Relaxed structures from a DFT study of these cases:
- an O vacancy with added 2 H near the interface of amorphous SiO2 on amorphous InGaZnO4 (model 2)
- an O vacancy near the interface of amorphous SiO2 on amorphous InGaZnO4 (model 2)

They can include metastable forms and reference structures, such as a clean host or a free molecule. Learned potentials proposed many of the starting structures, and made any amorphous part.

A periodic cell (Ga20H2In20O149Si35Zn20, charge +4), relaxed in r2SCAN:
246
Lattice="11 0 0 0 11 0 0 0 26.7144" pbc="T T T"
In 8.167 5.763 0.04
O 3.44 9.058 0.141
In 10.916 9.249 0.133
O 6.758 1.35 0.319
Zn 8.604 1.073 0.472
O 7.223 3.873 0.521
O 6.489 6.965 0.65
O 6.872 9.572 0.847
O 9.726 10.711 0.955
Ga 2.468 10.659 1.081
Zn 10.465 4.011 1.151
Zn 2.654 7.657 1.334
O 9.753 7.973 1.356
O 1.396 1.105 1.526
Zn 5.947 0.205 1.628
O 9.434 2.45 1.605
O 3.863 6.234 1.665
O 1.38 9.292 1.748
O 4.063 0.049 1.931
O 9.045 5.37 1.96
Zn 2.295 2.53 2.143
O 0.981 4.169 2.31
In 8.419 9.269 2.341
Zn 10.573 0.895 2.367
Zn 10.575 6.732 2.522
In 7.804 3.414 2.622
In 5.632 6.661 2.579
O 1.426 6.951 2.867
O 3.568 3.412 3.069
In 2.753 5.316 3.236
O 6.511 1.964 3.347
O 7.41 7.634 3.417
O 8.859 10.932 3.486
O 6.701 5.073 3.606
Ga 4.424 10.235 3.615
O 6.277 10.29 3.567
Ga 1.546 8.647 3.672
O 3.437 8.709 3.659
Ga 8.416 5.953 3.874
O 0.246 1.657 4.074
Zn 4.768 2.4 4.176
In 0.103 3.679 4.168
O 9.081 4.062 4.321
O 4.389 6.276 4.398
O 9.996 6.723 4.421
Ga 7.315 0.697 4.513
O 3.807 0.632 4.647
O 0.867 10.079 4.622
Zn 1.873 0.87 4.71
Zn 10.027 0.084 5.117
Zn 6.886 8.626 5.131
O 1.564 4.797 5.189
Ga 5.662 5.175 5.353
Ga 3.644 7.722 5.459
O 1.718 7.827 5.524
O 8.671 1.425 5.64
O 4.522 3.683 5.695
O 5.013 9.035 5.814
O 8.341 9.578 5.975
O 6.576 6.766 6.092
O 6.221 0.979 6.197
In 0.16 6.441 6.234
O 2.217 1.967 6.317
Ga 2.742 3.747 6.276
O 6.987 4.261 6.378
In 8.965 3.332 6.486
Ga 1.06 9.532 6.514
In 4.429 10.993 6.629
O 10.988 0.061 6.875
O 9.449 5.394 6.961
O 3.924 6.697 7.009
O 2.705 9.878 7.244
Zn 7.927 0.507 7.349
Zn 6.11 2.753 7.311
Ga 7.678 5.859 7.314
O 10.86 3.152 7.414
O 10.817 8.382 7.425
Ga 0.791 1.575 7.504
Zn 5.508 7.756 7.508
Ga 8.977 8.888 7.553
O 2.727 4.202 8.033
O 7.993 2.35 8.149
O 1.006 6.154 8.217
O 8.133 7.45 8.318
Ga 2.932 6.077 8.429
O 4.396 0.673 8.603
O 8.366 10.194 8.724
Zn 3.319 2.538 8.919
Zn 0.205 4.461 8.87
O 5.347 3.116 9.019
O 7.179 5.254 9.035
O 5.396 8.891 8.955
O 1.649 1.463 9.105
In 3.464 9.768 9.227
Ga 0.613 7.874 9.262
O 2.531 7.777 9.531
Ga 8.585 2.737 9.849
O 4.229 5.891 9.781
Ga 8.68 6.195 9.811
Ga 5.641 4.697 9.929
O 0.491 9.635 10.015
O 9.96 1.528 10.073
O 9.48 4.417 10.14
Zn 9.773 10.583 10.053
O 10.251 7.144 10.214
In 6.92 8.935 10.364
In 5.269 1.39 10.478
Ga 0.67 1.971 10.561
O 1.017 3.823 10.776
O 3.651 2.637 10.878
O 7.336 2.162 11.104
O 3.441 10.624 11.092
Ga 3.704 7.093 11.177
O 7.822 7.12 11.164
O 6.046 10.651 11.325
O 8.668 9.742 11.504
Ga 2.702 3.913 11.686
O 5.88 4.751 11.749
In 1.525 10.107 11.779
Zn 10.527 4.676 11.92
O 5.306 7.921 11.855
O 0.866 1.092 12.127
O 2.991 5.675 12.228
In 9.611 7.958 12.254
O 2.693 8.265 12.273
In 7.574 0.385 12.5
Zn 6.907 3.401 12.681
O 10.76 6.32 12.797
In 6.667 6.412 12.791
In 4.356 9.676 12.805
Zn 1.436 7.053 13.185
O 0.299 9.038 13.326
O 2.524 3.423 13.445
O 6.143 1.859 13.485
O 8.093 4.763 13.461
O 10.333 3.469 13.554
O 9.04 0.776 13.786
O 8.129 7.599 13.818
O 2.442 10.464 13.818
In 0.902 2.092 13.925
O 5.638 10.493 14.192
In 3.445 5.061 14.28
O 5.268 6.193 14.43
Si 9.175 4.122 14.517
Si 1.138 9.832 14.517
Si 5.608 1.011 14.777
O 0.167 0.053 14.998
O 2.154 6.507 15.048
Si 9.521 0.019 15.102
O 4.145 1.523 15.266
Si 8.167 8.136 15.345
O 8.858 9.576 15.265
O 8.288 3.061 15.362
O 4.035 8.216 15.639
O 9.883 5.046 15.664
Si 5.296 7.197 15.743
O 1.604 2.422 15.768
O 1.447 8.908 15.798
O 6.628 8.061 15.868
O 6.617 1.186 16.046
Si 2.524 7.739 16.053
Si 3.131 2.384 16.163
O 3.804 3.971 16.189
Si 8.013 1.901 16.448
O 9.036 7.339 16.434
O 9.218 0.837 16.451
Si 9.438 5.884 16.977
O 5.032 6.193 16.99
Si 4.635 4.698 17.436
O 2.542 7.387 17.622
O 3.144 1.928 17.708
O 5.939 3.845 17.748
O 8.174 5.188 17.711
O 8.072 2.509 17.945
O 10.575 6.087 18.118
Si 7.433 3.919 18.36
O 0.73 0.734 18.459
Si 2.013 1.714 18.821
O 3.727 4.701 18.757
Si 2.589 7.793 19.179
O 9.833 9.731 19.26
O 1.378 3.09 19.383
O 2.986 9.347 19.409
Si 10.846 10.98 19.592
Si 10.849 6.481 19.662
O 1.136 7.445 19.784
O 2.888 0.99 19.995
O 7.434 4.043 19.964
O 3.671 6.949 20.034
Si 3.833 5.361 20.233
O 9.656 7.335 20.375
O 9.926 1.035 20.46
O 0.086 5.109 20.514
Si 2.558 10.487 20.463
Si 9.257 8.882 20.552
Si 1.231 3.992 20.701
O 0.964 10.412 20.656
O 5.232 5.109 20.969
O 7.66 8.918 20.964
O 2.632 4.7 21.099
Si 6.649 4.435 21.297
Si 9.372 0.407 21.846
O 9.802 9.808 21.838
O 3.29 10.314 21.897
O 7.758 0.352 22.044
O 0.867 2.995 21.96
O 6.385 3.087 22.173
O 7.548 5.44 22.177
Si 7.28 9.794 22.288
O 5.686 9.682 22.573
Si 4.468 10.634 22.893
O 10.056 1.276 23.051
Si 0.482 1.987 23.101
O 4.927 1.127 23.207
O 1.593 0.882 23.527
Si 5.657 2.567 23.477
O 9.697 4.572 23.51
Si 8.404 5.624 23.513
O 9.144 7.073 23.54
O 7.934 9.391 23.71
O 4.401 3.516 23.933
O 1.069 5.68 24.18
Si 8.977 8.406 24.435
O 3.642 10.258 24.436
O 0.451 3.032 24.528
Si 10.848 4.688 24.591
O 6.647 2.544 24.775
O 7.569 5.383 24.85
O 3.224 7.396 24.765
Si 2.373 0.475 24.875
O 10.378 8.983 24.92
H 1.177 2.786 25.148
Si 2.241 6.166 25.201
O 2.821 1.973 25.437
Si 3.731 3.379 25.385
O 5.547 8.605 25.381
Si 3.948 8.738 25.396
O 2.881 4.732 25.666
O 8.117 7.981 25.798
O 1.605 10.693 26.009
O 10.401 4.938 26.127
Si 6.383 2.794 26.371
O 1.424 6.823 26.5
Si 6.696 8.348 26.521
O 4.802 3.14 26.557
H 0.642 6.266 26.693

A periodic cell (Ga20H2In20O149Si35Zn20, charge +4), relaxed in r2SCAN:
246
Lattice="11 0 0 0 11 0 0 0 26.7144" pbc="T T T"
In 0.047 8.972 0.036
O 3.484 9.048 0.195
O 6.858 1.339 0.416
O 7.218 3.855 0.53
Zn 8.672 0.895 0.603
O 6.529 6.953 0.652
O 6.949 9.546 0.833
O 9.887 10.581 0.92
Ga 2.569 10.639 1
Zn 10.532 4.143 1.155
Zn 2.696 7.519 1.235
O 1.547 1.171 1.3
O 9.797 7.882 1.335
Zn 5.976 0.106 1.598
O 9.436 2.48 1.666
O 3.948 6.169 1.695
O 4.108 0.069 1.942
O 1.313 9.501 1.853
O 9.008 5.338 1.961
Zn 2.299 2.553 2.144
Zn 0.099 0.264 2.313
In 8.518 9.206 2.305
H 9.914 2.081 2.422
O 0.982 4.231 2.351
Zn 10.704 6.665 2.454
In 7.731 3.498 2.63
In 5.683 6.7 2.596
O 1.536 7.01 2.831
O 3.492 3.396 3.206
In 2.793 5.34 3.272
O 6.515 2.033 3.409
O 7.463 7.652 3.421
O 8.851 10.914 3.422
Ga 4.435 10.296 3.633
O 6.281 10.319 3.593
O 6.736 5.127 3.654
Ga 1.614 8.677 3.656
O 3.491 8.751 3.707
O 0.305 1.626 3.784
Ga 8.495 5.971 3.84
Zn 4.771 2.41 4.24
In 0.172 3.627 4.213
O 9.138 4.038 4.307
O 4.417 6.308 4.421
O 10.09 6.714 4.354
Ga 7.338 0.721 4.487
O 0.853 10.094 4.588
O 3.801 0.651 4.708
Zn 1.848 0.88 4.721
Zn 6.924 8.649 5.12
Zn 9.947 10.934 5.115
O 1.566 4.85 5.206
Ga 5.684 5.215 5.379
Ga 3.677 7.759 5.478
O 1.743 7.867 5.522
O 8.718 1.414 5.616
O 4.545 3.716 5.751
O 5.074 9.041 5.858
O 8.457 9.533 5.915
O 6.59 6.799 6.117
O 6.261 1.001 6.206
O 2.083 2.08 6.223
In 0.184 6.466 6.216
Ga 2.754 3.802 6.282
O 7.006 4.289 6.385
In 8.959 3.359 6.453
Ga 1.087 9.55 6.51
In 4.504 10.97 6.656
O 0.014 0.083 6.827
O 9.459 5.437 6.914
O 3.929 6.72 7.023
O 2.732 9.9 7.236
Zn 6.107 2.792 7.316
Ga 7.704 5.892 7.317
Zn 7.96 0.569 7.355
O 10.818 3.18 7.438
O 10.847 8.405 7.429
Ga 0.757 1.611 7.493
Zn 5.527 7.764 7.535
Ga 9.007 8.905 7.553
O 2.723 4.221 8.046
O 7.995 2.396 8.14
O 1.008 6.174 8.219
O 8.151 7.481 8.331
Ga 2.932 6.101 8.44
O 4.395 0.704 8.606
O 8.393 10.236 8.68
Zn 3.322 2.559 8.922
Zn 0.207 4.489 8.88
O 5.351 3.143 9.031
O 7.185 5.288 9.034
O 5.395 8.926 8.963
O 1.647 1.487 9.075
In 3.454 9.794 9.232
Ga 0.615 7.893 9.263
O 2.531 7.798 9.538
Ga 8.594 2.761 9.843
O 4.237 5.918 9.786
Ga 8.685 6.219 9.823
Ga 5.651 4.727 9.932
O 0.491 9.66 10.007
Zn 9.766 10.599 10.05
O 9.965 1.545 10.053
O 9.48 4.441 10.147
O 10.256 7.167 10.224
In 6.89 8.933 10.399
In 5.276 1.418 10.482
Ga 0.677 1.983 10.547
O 1.014 3.836 10.773
O 3.637 2.641 10.879
O 7.345 2.178 11.1
O 3.428 10.638 11.097
Ga 3.699 7.109 11.186
O 7.818 7.127 11.179
O 6.035 10.673 11.327
O 8.654 9.751 11.488
Ga 2.698 3.926 11.686
O 5.882 4.764 11.751
In 1.513 10.119 11.78
Zn 10.526 4.683 11.931
O 5.303 7.939 11.861
O 0.857 1.107 12.116
O 2.989 5.686 12.229
In 9.604 7.972 12.265
O 2.686 8.277 12.282
In 7.566 0.398 12.498
Zn 6.91 3.413 12.682
O 10.753 6.331 12.803
In 6.662 6.417 12.809
In 4.337 9.693 12.814
Zn 1.428 7.062 13.19
O 0.287 9.055 13.321
O 2.509 3.437 13.442
O 6.138 1.87 13.478
O 8.083 4.772 13.477
O 10.322 3.476 13.559
O 9.029 0.766 13.788
O 8.121 7.609 13.825
O 2.429 10.48 13.82
In 0.894 2.099 13.922
O 5.624 10.508 14.189
In 3.428 5.07 14.289
O 5.249 6.208 14.431
Si 9.166 4.127 14.531
Si 1.126 9.844 14.517
Si 5.597 1.026 14.773
O 0.159 0.067 14.997
Si 9.513 0.015 15.108
O 2.136 6.517 15.051
O 4.137 1.548 15.256
O 8.873 9.563 15.278
O 8.284 3.057 15.368
Si 8.151 8.138 15.357
O 4.011 8.231 15.637
O 9.869 5.049 15.679
Si 5.275 7.217 15.743
O 1.594 2.432 15.764
O 1.425 8.915 15.795
O 6.603 8.088 15.856
O 6.607 1.185 16.04
Si 2.503 7.748 16.059
Si 3.12 2.397 16.164
O 3.78 3.989 16.193
O 9.206 0.83 16.455
Si 8.002 1.896 16.453
O 8.983 7.321 16.455
Si 9.43 5.88 17
O 5.011 6.213 16.991
Si 4.636 4.709 17.43
O 2.52 7.401 17.626
O 3.137 1.929 17.703
O 5.953 3.856 17.672
O 8.204 5.164 17.776
O 8.056 2.488 17.952
O 10.59 6.116 18.109
Si 7.414 3.896 18.367
O 0.724 0.74 18.45
Si 2.005 1.72 18.818
O 3.762 4.688 18.77
Si 2.58 7.801 19.187
O 9.826 9.739 19.243
O 1.373 3.102 19.366
O 2.975 9.355 19.417
Si 10.835 10.989 19.582
Si 10.841 6.49 19.663
O 1.135 7.443 19.803
O 2.878 0.996 19.993
O 7.334 3.971 19.967
O 3.674 6.954 20.017
Si 3.822 5.368 20.242
O 9.912 1.043 20.445
O 9.642 7.347 20.359
O 0.058 5.106 20.499
Si 9.241 8.893 20.536
Si 2.544 10.496 20.471
O 0.949 10.422 20.649
Si 1.21 3.995 20.691
O 7.642 8.939 20.937
O 5.2 5.12 21.015
O 2.602 4.719 21.085
Si 6.611 4.424 21.316
Si 9.363 0.418 21.836
O 9.784 9.816 21.823
O 0.863 2.984 21.939
O 3.264 10.325 21.909
O 7.75 0.369 22.033
O 7.569 5.439 22.113
O 6.352 3.116 22.249
Si 7.263 9.813 22.264
O 5.67 9.721 22.547
Si 4.446 10.651 22.901
O 10.052 1.281 23.038
Si 0.479 1.991 23.094
O 4.862 1.16 23.219
O 1.587 0.884 23.526
Si 5.606 2.584 23.538
O 9.704 4.582 23.472
Si 8.401 5.619 23.465
O 9.127 7.075 23.49
O 7.899 9.384 23.686
O 4.385 3.556 24.033
O 1.011 5.694 24.319
Si 8.967 8.406 24.385
O 3.659 10.253 24.447
O 0.45 3.029 24.514
Si 10.801 4.668 24.615
O 6.606 2.474 24.827
O 7.537 5.372 24.784
O 3.218 7.378 24.813
Si 2.366 0.474 24.873
O 10.355 9.011 24.855
H 1.18 2.783 25.131
O 2.795 1.976 25.449
Si 2.136 6.234 25.381
O 5.548 8.605 25.404
Si 3.941 8.718 25.41
Si 3.691 3.409 25.478
O 2.831 4.755 25.798
O 8.132 7.954 25.761
O 1.636 10.597 25.963
O 10.195 4.773 26.106
Si 6.378 2.739 26.419
Si 6.725 8.323 26.502
O 4.789 3.074 26.625
O 1.375 6.999 26.586
In 8.171 5.72 26.688

A periodic cell (Ga20H2In20O149Si35Zn20, charge +4), relaxed in r2SCAN:
246
Lattice="11 0 0 0 11 0 0 0 26.7144" pbc="T T T"
In 0.085 9.015 0.192
O 3.578 9.107 0.193
O 6.763 1.329 0.314
Zn 8.618 0.921 0.404
H 1.146 1.361 0.379
O 7.216 3.838 0.497
O 6.638 6.978 0.653
O 6.896 9.572 0.918
O 9.828 10.593 0.886
Zn 10.449 3.907 1.043
Ga 2.619 10.594 1.038
O 1.442 1.169 1.275
Zn 2.703 7.601 1.28
O 9.855 7.854 1.405
O 9.433 2.334 1.543
Zn 5.989 0.233 1.691
O 3.984 6.256 1.685
O 1.464 9.398 1.837
O 4.085 0.122 2.013
O 9.009 5.263 1.962
Zn 2.019 2.619 2.325
O 0.882 4.376 2.255
Zn 10.806 6.469 2.338
In 8.527 9.19 2.305
Zn 10.438 0.839 2.484
In 7.808 3.36 2.554
In 5.749 6.659 2.578
O 1.567 7.003 2.888
O 3.482 3.402 3.101
O 6.508 1.926 3.337
In 2.862 5.362 3.26
O 7.541 7.59 3.443
O 8.93 10.879 3.466
O 6.738 5.045 3.612
O 0.609 1.89 3.711
Ga 1.609 8.687 3.684
Ga 4.467 10.277 3.677
O 6.325 10.275 3.651
Ga 8.507 5.869 3.786
O 3.49 8.761 3.773
Zn 4.736 2.402 4.143
In 0.071 3.883 4.153
O 9.033 3.87 4.314
O 10.226 6.314 4.308
O 4.466 6.304 4.425
Ga 7.327 0.708 4.541
O 0.851 10.102 4.64
O 3.829 0.647 4.724
Zn 1.842 0.865 4.795
Zn 6.932 8.572 5.143
O 1.629 4.811 5.22
Ga 5.724 5.159 5.347
Zn 9.906 10.724 5.251
Ga 3.697 7.742 5.497
O 1.743 7.85 5.552
O 8.745 1.299 5.663
O 4.564 3.67 5.693
O 5.107 9.02 5.897
O 8.543 9.349 5.906
O 6.607 6.738 6.136
O 6.284 0.968 6.246
Ga 2.781 3.73 6.279
In 0.237 6.41 6.26
O 2.2 1.968 6.354
O 7.029 4.231 6.387
In 8.991 3.279 6.468
Ga 1.12 9.505 6.556
In 4.492 10.972 6.673
O 0.036 0.025 6.903
O 9.489 5.371 6.919
O 3.93 6.709 7.042
Zn 6.114 2.77 7.334
Ga 7.727 5.821 7.327
O 2.765 9.854 7.271
Zn 7.948 0.541 7.428
Ga 0.791 1.557 7.548
O 10.847 3.122 7.468
O 10.88 8.345 7.472
Zn 5.546 7.719 7.554
Ga 9.037 8.824 7.596
O 2.781 4.18 8.039
O 8.012 2.366 8.168
O 1.033 6.114 8.264
O 8.173 7.404 8.349
Ga 2.959 6.049 8.455
O 4.421 0.656 8.641
O 8.414 10.178 8.682
Zn 3.33 2.517 8.942
Zn 0.205 4.439 8.909
O 5.421 8.863 8.999
O 1.661 1.441 9.141
O 5.365 3.099 9.05
O 7.203 5.224 9.051
Ga 0.637 7.845 9.306
In 3.494 9.747 9.263
O 2.55 7.76 9.572
O 4.255 5.882 9.808
Ga 8.69 6.173 9.847
Ga 8.599 2.729 9.877
Ga 5.663 4.683 9.955
O 0.49 9.613 10.044
O 9.965 1.505 10.087
Zn 9.771 10.558 10.071
O 9.492 4.401 10.18
O 10.264 7.123 10.251
In 5.281 1.384 10.515
In 6.88 8.887 10.459
Ga 0.672 1.951 10.591
O 1.019 3.803 10.805
O 3.656 2.622 10.9
O 7.35 2.145 11.13
O 3.443 10.602 11.126
Ga 3.706 7.078 11.206
O 7.828 7.084 11.203
O 6.041 10.642 11.363
O 8.653 9.718 11.51
Ga 2.706 3.894 11.711
O 5.897 4.73 11.774
In 1.524 10.096 11.799
O 5.31 7.907 11.893
Zn 10.536 4.655 11.966
O 0.859 1.079 12.159
O 2.995 5.656 12.248
In 9.615 7.942 12.284
O 2.695 8.247 12.311
In 7.572 0.368 12.53
Zn 6.921 3.383 12.715
O 10.761 6.304 12.835
In 6.676 6.381 12.836
In 4.337 9.659 12.857
Zn 1.437 7.034 13.212
O 0.287 9.039 13.335
O 6.138 1.845 13.508
O 2.522 3.408 13.467
O 8.096 4.747 13.503
O 10.336 3.458 13.602
O 9.032 0.755 13.815
O 8.13 7.591 13.843
O 2.432 10.456 13.844
In 0.907 2.076 13.961
O 5.629 10.484 14.22
In 3.44 5.044 14.307
O 5.258 6.186 14.447
Si 1.123 9.823 14.534
Si 9.176 4.11 14.567
Si 5.601 1.002 14.804
O 0.161 0.048 15.023
Si 9.516 0.005 15.136
O 2.143 6.487 15.07
O 4.141 1.52 15.294
O 8.873 9.553 15.298
O 8.285 3.044 15.399
Si 8.152 8.127 15.373
O 4.012 8.211 15.636
O 9.869 5.037 15.718
O 1.609 2.417 15.8
Si 5.28 7.201 15.754
O 1.419 8.886 15.805
O 6.602 8.082 15.862
O 6.612 1.167 16.069
Si 2.506 7.728 16.067
Si 3.135 2.385 16.199
O 3.805 3.974 16.206
O 9.21 0.82 16.483
Si 8.003 1.884 16.484
O 8.977 7.311 16.477
Si 9.414 5.871 17.034
O 5.03 6.201 17.004
Si 4.627 4.709 17.459
O 2.528 7.397 17.635
O 3.156 1.95 17.746
O 5.923 3.846 17.771
O 8.174 5.153 17.784
O 8.044 2.479 17.982
O 10.553 6.117 18.16
Si 7.409 3.886 18.411
O 0.74 0.769 18.464
O 3.7 4.734 18.762
Si 2.014 1.753 18.856
Si 2.569 7.828 19.188
O 9.812 9.787 19.28
O 1.379 3.131 19.4
O 2.976 9.382 19.4
Si 10.846 0.024 19.593
Si 10.837 6.512 19.704
O 1.117 7.489 19.796
O 2.873 1.011 20.032
O 7.382 3.969 20.014
O 3.647 6.989 20.041
Si 3.804 5.401 20.238
O 9.654 7.392 20.416
O 9.958 1.093 20.464
O 0.083 5.141 20.548
Si 2.535 10.502 20.474
Si 9.258 8.941 20.579
O 0.942 10.405 20.643
Si 1.22 4.006 20.746
O 5.224 5.184 20.932
O 7.658 9.013 20.963
O 2.623 4.734 21.116
Si 6.597 4.462 21.317
Si 9.413 0.5 21.864
O 9.802 9.867 21.887
O 3.216 10.294 21.927
O 7.785 0.476 21.99
O 0.876 2.984 21.965
O 7.53 5.479 22.138
O 6.234 3.178 22.241
Si 7.244 9.951 22.226
O 5.658 9.832 22.49
Si 4.397 10.693 22.895
O 10.097 1.306 23.09
O 4.764 1.214 23.199
Si 0.494 2.119 23.244
O 9.034 7.226 23.424
Si 5.48 2.652 23.527
O 9.688 4.731 23.489
Si 8.384 5.713 23.466
O 1.595 0.928 23.589
O 7.843 9.572 23.697
O 4.249 3.593 24.046
H 10.887 9.386 24.064
Si 8.82 8.503 24.34
O 0.973 5.78 24.355
O 0.435 3.111 24.541
O 3.672 10.262 24.454
Si 10.826 4.636 24.618
O 6.517 2.553 24.787
O 7.513 5.565 24.797
O 3.218 7.414 24.839
O 10.318 9.109 24.798
Si 2.401 0.526 24.908
Si 2.106 6.281 25.409
O 5.597 8.597 25.4
Si 3.986 8.737 25.408
Si 3.611 3.451 25.525
O 2.912 1.914 25.587
O 8.207 8.175 25.807
O 2.784 4.818 25.865
O 1.64 10.628 25.995
O 10.179 4.835 26.11
Si 6.312 2.776 26.387
Si 6.748 8.377 26.541
O 4.769 3.217 26.642
O 1.366 7.123 26.597
In 8.207 5.663 26.698

A periodic cell (Ga20H2In20O149Si35Zn20, charge +2), relaxed in r2SCAN:
246
Lattice="11 0 0 0 11 0 0 0 26.7144" pbc="T T T"
O 4.624 3.521 0.012
In 8.3 5.76 0.066
O 3.559 9.031 0.096
In 10.912 8.933 0.246
O 6.605 1.693 0.581
O 7.146 4.077 0.573
O 6.714 6.98 0.709
O 9.846 10.579 0.843
O 6.774 9.539 0.871
Zn 10.596 4.04 0.995
Zn 5.812 0.166 1.101
Ga 2.581 10.523 1.083
Zn 2.665 7.546 1.211
O 9.624 7.845 1.433
O 9.648 2.394 1.496
O 1.436 0.912 1.589
O 3.946 6.224 1.681
O 1.487 9.198 1.79
Zn 2.31 2.508 1.884
O 4.156 10.962 1.943
O 9.165 5.243 2.002
O 1.078 4.123 2.209
In 7.874 3.162 2.411
In 8.328 9.257 2.357
Zn 10.549 0.723 2.459
Zn 10.639 6.651 2.534
In 5.735 6.563 2.573
O 1.492 6.87 2.885
O 3.519 3.272 3.066
In 2.833 5.233 3.202
O 7.476 7.514 3.441
O 6.628 1.956 3.523
O 8.977 10.866 3.474
O 6.753 4.942 3.581
Ga 4.606 10.175 3.585
Ga 1.685 8.574 3.663
O 3.569 8.67 3.737
Ga 8.487 5.747 3.805
O 6.444 10.123 3.751
In 0.153 3.587 4.016
O 0.302 1.566 4.114
Zn 4.822 2.336 4.094
O 9.13 3.862 4.291
O 4.45 6.17 4.413
O 10.054 6.514 4.442
O 3.908 0.541 4.624
Ga 7.389 0.619 4.555
Zn 1.967 0.799 4.635
O 0.96 9.982 4.637
Zn 6.966 8.522 5.144
O 1.597 4.668 5.162
Zn 10.08 10.895 5.169
Ga 5.764 5.059 5.305
Ga 3.743 7.633 5.472
O 1.8 7.726 5.54
O 8.745 1.245 5.719
O 4.603 3.579 5.678
O 5.103 8.925 5.929
O 8.502 9.421 5.944
O 6.635 6.654 6.12
Ga 2.806 3.628 6.215
In 0.247 6.311 6.206
O 6.284 0.881 6.285
O 2.311 1.833 6.326
In 9.041 3.204 6.425
O 7.08 4.162 6.374
Ga 1.147 9.417 6.507
In 4.469 10.915 6.615
O 0.057 10.924 6.924
O 3.967 6.627 7.049
O 9.552 5.258 7.061
Zn 6.145 2.68 7.288
Ga 7.755 5.745 7.31
O 2.764 9.804 7.27
Zn 7.955 0.438 7.409
O 10.893 3.005 7.442
Ga 0.867 1.457 7.488
Zn 5.574 7.66 7.526
O 10.905 8.271 7.453
Ga 9.071 8.79 7.549
O 2.798 4.096 7.973
O 8.038 2.295 8.161
O 1.06 6.057 8.243
O 8.216 7.356 8.312
Ga 2.967 5.947 8.416
O 4.425 0.603 8.617
O 8.402 10.085 8.729
Zn 0.094 4.42 8.788
Zn 3.339 2.461 8.9
O 5.396 3.05 9.018
O 7.19 5.214 9.049
O 5.429 8.778 8.999
O 1.67 1.387 9.133
In 3.522 9.698 9.233
Ga 0.654 7.792 9.27
O 2.566 7.723 9.574
O 4.198 5.775 9.823
Ga 8.699 6.155 9.815
Ga 8.6 2.694 9.852
Ga 5.657 4.636 9.928
O 0.495 9.559 10.038
Zn 9.807 10.535 10.04
O 9.96 1.476 10.13
O 9.485 4.372 10.173
O 10.297 7.066 10.25
In 6.966 8.915 10.353
In 5.288 1.354 10.464
Ga 0.679 1.95 10.556
O 1.021 3.79 10.809
O 3.677 2.617 10.869
O 7.356 2.135 11.127
O 3.458 10.574 11.1
Ga 3.685 7.063 11.166
O 7.849 7.096 11.17
O 6.065 10.618 11.317
O 8.687 9.721 11.513
Ga 2.716 3.887 11.673
O 5.913 4.723 11.753
In 1.534 10.096 11.766
Zn 10.557 4.65 11.944
O 5.292 7.88 11.855
O 0.873 1.083 12.14
O 2.966 5.657 12.238
In 9.631 7.932 12.253
O 2.685 8.239 12.312
In 7.584 0.364 12.484
Zn 6.931 3.383 12.695
In 6.67 6.398 12.782
In 4.348 9.63 12.811
O 10.754 6.288 12.858
Zn 1.435 7.029 13.199
O 0.264 9.063 13.301
O 2.552 3.403 13.442
O 6.152 1.847 13.493
O 10.324 3.451 13.626
O 8.07 4.737 13.554
O 8.129 7.598 13.819
O 2.411 10.47 13.827
O 8.947 0.706 13.881
In 0.928 2.084 13.938
O 5.608 10.486 14.182
In 3.434 5.064 14.275
O 5.238 6.232 14.394
Si 1.095 9.843 14.499
Si 9.167 4.1 14.598
Si 5.595 0.998 14.768
O 0.141 0.069 15.018
O 2.136 6.481 15.104
Si 9.498 10.971 15.176
O 4.136 1.522 15.255
Si 8.111 8.114 15.353
O 8.965 9.473 15.372
O 8.302 3.036 15.47
O 3.969 8.255 15.574
Si 5.252 7.266 15.679
O 1.635 2.477 15.775
O 9.856 5.033 15.755
O 6.537 8.203 15.752
O 1.367 8.888 15.764
O 6.582 1.157 16.056
Si 2.48 7.765 16.054
Si 3.165 2.421 16.162
O 3.888 3.99 16.159
O 9.167 0.778 16.528
Si 7.967 1.857 16.517
O 8.724 7.191 16.507
O 5.056 6.263 16.939
Si 9.384 5.848 17.076
Si 4.65 4.779 17.42
O 2.547 7.555 17.642
O 3.182 1.991 17.712
O 5.94 3.961 17.852
O 7.933 2.402 18.037
O 8.323 5.03 17.985
O 10.562 6.301 18.097
O 0.736 0.837 18.385
Si 7.403 3.832 18.539
O 3.63 4.855 18.647
Si 1.998 1.83 18.79
Si 2.572 7.963 19.203
O 9.796 9.868 19.218
O 1.349 3.237 19.25
Si 10.821 0.116 19.517
O 2.984 9.502 19.487
Si 10.822 6.645 19.66
O 1.115 7.6 19.79
O 2.82 1.139 20.014
O 3.648 7.08 20.01
Si 3.76 5.483 20.141
O 7.318 3.85 20.152
O 9.914 1.205 20.335
O 0.04 5.233 20.443
O 9.641 7.512 20.389
Si 9.223 9.063 20.541
Si 2.493 10.646 20.528
Si 1.179 4.094 20.61
O 0.894 10.524 20.597
O 5.181 5.2 20.784
O 7.625 9.143 20.894
O 2.569 4.827 21.005
Si 6.454 4.444 21.381
O 7.732 0.63 21.841
Si 9.354 0.654 21.752
O 0.852 3.037 21.791
O 9.752 10.022 21.826
O 3.064 10.521 22.021
Si 7.151 10.124 22.117
O 7.304 5.523 22.208
O 5.56 10.041 22.233
O 5.926 3.265 22.351
O 10.012 1.516 22.946
Si 4.319 10.724 22.988
Si 0.398 2.341 23.143
O 8.763 7.442 23.301
O 4.703 1.218 23.427
O 9.548 5.008 23.427
Si 8.195 5.908 23.481
O 7.709 9.786 23.627
Si 5.248 2.718 23.689
O 1.43 1.331 23.907
H 10.81 9.471 23.943
O 3.937 3.574 24.182
O 0.848 6.056 24.217
O 0.314 3.449 24.327
Si 8.698 8.707 24.267
O 3.879 9.967 24.373
Si 10.708 4.927 24.52
O 3.166 7.44 24.685
O 10.233 9.235 24.683
O 6.329 2.779 24.906
O 7.479 5.752 24.89
H 2.629 10.643 25.223
Si 1.973 6.51 25.288
Si 4.046 8.651 25.323
O 5.628 8.336 25.373
Si 1.261 1.446 25.554
Si 3.394 3.747 25.698
O 8.209 8.331 25.768
O 2.64 5.156 25.901
O 2.005 10.948 25.931
O 2.325 2.576 26.148
O 10.205 5.027 26.074
Si 6.175 3.02 26.514
O 1.244 7.337 26.483
Si 6.752 8.318 26.521
Zn 10.23 1.253 26.671
